Relaxed structures: GaSb/In0.3125Ga0.6875As0.5625Sb0.4375 on GaSb(001)

Each layer is strained to the substrate's lattice, and an alloy is one quasirandom cell.

Bulk In0.3125Ga0.6875As0.5625Sb0.4375, strained in its (001) plane (9 As, 11 Ga, 5 In and 7 Sb atoms), relaxed in r2SCAN+rVV10:
32
Lattice="8.6394 0 0 0 8.6394 0 0 0 11.7277" pbc="T T T"
Ga 4.238 4.334 0.621
Ga 4.219 8.629 0.641
Ga 0.116 0.077 0.718
Ga 0.107 4.224 0.693
Sb 6.468 4.365 2.043
As 2.209 0.04 2.105
As 2.198 4.287 2.082
Sb 6.45 8.589 2.072
Ga 2.187 6.486 3.397
Ga 2.266 2.165 3.519
Ga 6.462 6.46 3.573
In 6.342 2.177 3.732
Sb 4.286 6.413 5.036
Sb 0.039 6.505 4.953
Sb 0.133 2.138 5.087
As 4.146 2.241 5.162
Ga 4.205 4.259 6.593
In 4.297 0.069 6.673
In 0.109 4.368 6.706
In 8.637 8.596 6.797
As 2.297 4.403 8.143
Sb 6.359 4.294 8.182
As 2.193 8.546 8.224
As 6.43 0.029 8.291
Ga 2.293 6.463 9.523
In 2.187 2.169 9.593
Ga 6.344 6.555 9.633
Ga 6.454 2.091 9.724
Sb 0.055 6.472 10.97
As 4.259 6.497 11.012
As 4.367 2.145 11.089
As 8.6 2.147 11.055

A superlattice of the two layers (12 As, 42 Ga, 6 In and 36 Sb atoms), relaxed in r2SCAN:
96
Lattice="8.6394 0 0 0 8.6394 0 0 0 35.9213" pbc="T T T"
Ga 4.257 0.067 0.732
Ga 4.259 4.243 0.731
Ga 0.05 4.328 0.808
Ga 0.053 8.624 0.802
Sb 6.46 0.016 2.237
Sb 6.458 4.299 2.24
Sb 2.175 4.322 2.351
Sb 2.173 8.632 2.352
Ga 6.478 2.157 3.799
Ga 6.453 6.478 3.763
Ga 2.159 2.158 3.856
Ga 2.182 6.477 3.865
Sb 8.625 2.158 5.35
Sb 8.615 6.478 5.32
Sb 4.332 2.158 5.353
Sb 4.341 6.479 5.364
Ga 4.328 0.002 6.882
Ga 4.328 4.316 6.88
Ga 8.631 4.325 6.865
Ga 8.631 8.632 6.866
Sb 6.482 0 8.404
Sb 2.157 4.323 8.395
Sb 6.482 4.321 8.402
Sb 2.157 8.637 8.396
Ga 2.16 2.161 9.928
Ga 6.481 2.162 9.92
Ga 2.162 6.48 9.932
Ga 6.481 6.479 9.922
Sb 8.63 2.162 11.447
Sb 4.331 2.163 11.455
Sb 4.331 6.48 11.455
Sb 8.632 6.481 11.45
Ga 4.34 0.001 12.982
Ga 8.625 0.004 12.971
Ga 4.337 4.323 12.988
Ga 8.625 4.32 12.973
Sb 2.157 0.008 14.461
Sb 6.489 0.002 14.542
Sb 2.153 4.321 14.47
Sb 6.491 4.329 14.544
Ga 2.161 2.16 15.982
Ga 2.144 6.49 15.966
Ga 6.489 2.166 16.08
Ga 6.498 6.487 16.096
Sb 4.277 2.166 17.544
Sb 4.258 6.485 17.522
Sb 0.055 2.157 17.567
Sb 0.07 6.493 17.586
Ga 4.206 8.636 19.05
Ga 0.129 0.017 19.129
Ga 0.147 4.314 19.094
Ga 4.196 4.335 19.055
Sb 6.473 4.368 20.422
As 2.21 0.03 20.538
As 2.19 4.317 20.543
Sb 6.448 8.6 20.472
Ga 2.249 2.171 21.948
Ga 2.192 6.501 21.86
Ga 6.454 6.46 21.967
In 6.36 2.191 22.135
Sb 0.02 6.51 23.376
Sb 0.128 2.138 23.524
Sb 4.302 6.414 23.468
As 4.157 2.244 23.565
Ga 4.21 4.256 25.013
In 4.302 0.076 25.091
In 0.103 4.375 25.131
In 8.629 8.592 25.227
Sb 6.354 4.289 26.61
As 2.298 4.399 26.559
As 2.195 8.547 26.643
As 6.426 0.029 26.722
Ga 2.296 6.459 27.94
In 2.19 2.169 28.017
Ga 6.34 6.551 28.057
Ga 6.45 2.088 28.153
Sb 0.056 6.461 29.383
As 4.257 6.49 29.437
As 4.366 2.139 29.527
As 8.599 2.149 29.475
Ga 0.123 0.069 30.844
Ga 0.102 4.221 30.849
Ga 4.242 4.333 30.781
Ga 4.213 8.615 30.804
As 2.198 4.279 32.234
Sb 6.468 4.373 32.218
Sb 6.471 8.569 32.201
As 2.188 0.027 32.261
Ga 2.168 6.469 33.551
Ga 2.254 2.16 33.666
Ga 6.49 6.477 33.749
In 6.345 2.146 33.851
Sb 0.117 2.159 35.245
Sb 0.056 6.473 35.18
Sb 4.277 6.477 35.168
As 4.157 2.153 35.285
